Relaxed structures: TaSnSe2

In TaSnSe2, a fraction x of the Sn atoms was replaced by Pb. Every composition used one cell of 12 atoms with 3 of these sites, and the atoms and the lattice relaxed.

TaSnSe2 (P-6m2), relaxed in MS-PBEl (VASP):
{"group": "P-6m2", "cell": {"a": 3.423, "c": 9.308}, "sites": [["Se", "2g", 0, 0, 0.321], ["Sn", "1a", 0, 0, 0], ["Ta", "1d", "1/3", "2/3", 0.5]]}

Ta3Sn2PbSe6 (P-62m), relaxed in PBEsol (our DFT code):
{"group": "P-62m", "cell": {"a": 5.893, "c": 9.262}, "sites": [["Pb", "1a", 0, 0, 0], ["Se", "2e", 0, 0, 0.3217], ["Se", "4h", "1/3", "2/3", 0.3193], ["Sn", "2c", "1/3", "2/3", 0], ["Ta", "3g", 0, 0.6653, 0.5]]}

Ta3Sn2PbSe6 (P-62m), relaxed in MS-PBEl (VASP):
{"group": "P-62m", "cell": {"a": 5.952, "c": 9.374}, "sites": [["Pb", "1a", 0, 0, 0], ["Se", "2e", 0, 0, 0.3244], ["Se", "4h", "1/3", "2/3", 0.3222], ["Sn", "2c", "1/3", "2/3", 0], ["Ta", "3g", 0, 0.6654, 0.5]]}

Ta3Sn2PbSe6 (P-62m), relaxed in r2SCAN+SOC (our DFT code):
{"group": "P-62m", "cell": {"a": 5.977, "c": 9.338}, "sites": [["Pb", "1a", 0, 0, 0], ["Se", "2e", 0, 0, 0.3243], ["Se", "4h", "1/3", "2/3", 0.3219], ["Sn", "2c", "1/3", "2/3", 0], ["Ta", "3g", 0, 0.6654, 0.5]]}

Ta3Sn2PbSe6 (P-62m), relaxed in HSE06 (our DFT code):
{"group": "P-62m", "cell": {"a": 5.944, "c": 9.32}, "sites": [["Pb", "1a", 0, 0, 0], ["Se", "2e", 0, 0, 0.3236], ["Se", "4h", "1/3", "2/3", 0.3214], ["Sn", "2c", "1/3", "2/3", 0], ["Ta", "3g", 0, 0.6654, 0.5]]}

Ta3SnPb2Se6 (P-62m), relaxed in PBEsol (our DFT code):
{"group": "P-62m", "cell": {"a": 5.913, "c": 9.325}, "sites": [["Pb", "2c", "1/3", "2/3", 0], ["Se", "2e", 0, 0, 0.3205], ["Se", "4h", "1/3", "2/3", 0.3226], ["Sn", "1a", 0, 0, 0], ["Ta", "3g", 0, 0.6679, 0.5]]}

Ta3SnPb2Se6 (P-62m), relaxed in HSE06 (our DFT code):
{"group": "P-62m", "cell": {"a": 5.966, "c": 9.387}, "sites": [["Pb", "2c", "1/3", "2/3", 0], ["Se", "2e", 0, 0, 0.3227], ["Se", "4h", "1/3", "2/3", 0.3246], ["Sn", "1a", 0, 0, 0], ["Ta", "3g", 0, 0.6679, 0.5]]}

TaPbSe2 (P-6m2), relaxed in r2SCAN (our DFT code):
{"group": "P-6m2", "cell": {"a": 3.472, "c": 9.446}, "sites": [["Pb", "1a", 0, 0, 0], ["Se", "2g", 0, 0, 0.3256], ["Ta", "1d", "1/3", "2/3", 0.5]]}

TaPbSe2 (P-6m2), relaxed in MS-PBEl (VASP):
{"group": "P-6m2", "cell": {"a": 3.459, "c": 9.501}, "sites": [["Pb", "1a", 0, 0, 0], ["Se", "2g", 0, 0, 0.3263], ["Ta", "1d", "1/3", "2/3", 0.5]]}

TaPbSe2 (P-6m2), relaxed in r2SCAN+SOC (our DFT code):
{"group": "P-6m2", "cell": {"a": 3.47, "c": 9.485}, "sites": [["Pb", "1a", 0, 0, 0], ["Se", "2g", 0, 0, 0.3263], ["Ta", "1d", "1/3", "2/3", 0.5]]}

TaPbSe2 (P-6m2), relaxed in HSE06 (our DFT code):
{"group": "P-6m2", "cell": {"a": 3.454, "c": 9.445}, "sites": [["Pb", "1a", 0, 0, 0], ["Se", "2g", 0, 0, 0.3255], ["Ta", "1d", "1/3", "2/3", 0.5]]}
